Relaxed crystal structures

NaLiSiF6 (P-31c), relaxed in PBE:
{"group": "P-31c", "cell": {"a": 5.039, "c": 9.788}, "sites": [["Na", "2b", 0, 0, 0], ["Li", "2c", "1/3", "2/3", 0.25], ["Si", "2d", "2/3", "1/3", 0.25], ["F", "12i", 0.3927, 0.0485, 0.1498]]}

NaLi4F5 (C2/m), relaxed in PBE:
{"group": "C2/m", "cell": {"a": 9.828, "b": 2.949, "c": 7.423, "beta": 118.47}, "sites": [["Na", "2a", 0, 0, 0], ["Li", "4i", 0.1841, 0, 0.778], ["Li", "4i", 0.396, 0, 0.5907], ["F", "4i", 0.2082, 0, 0.3153], ["F", "4i", 0.3975, 0, 0.1272], ["F", "2c", 0, 0, 0.5]]}
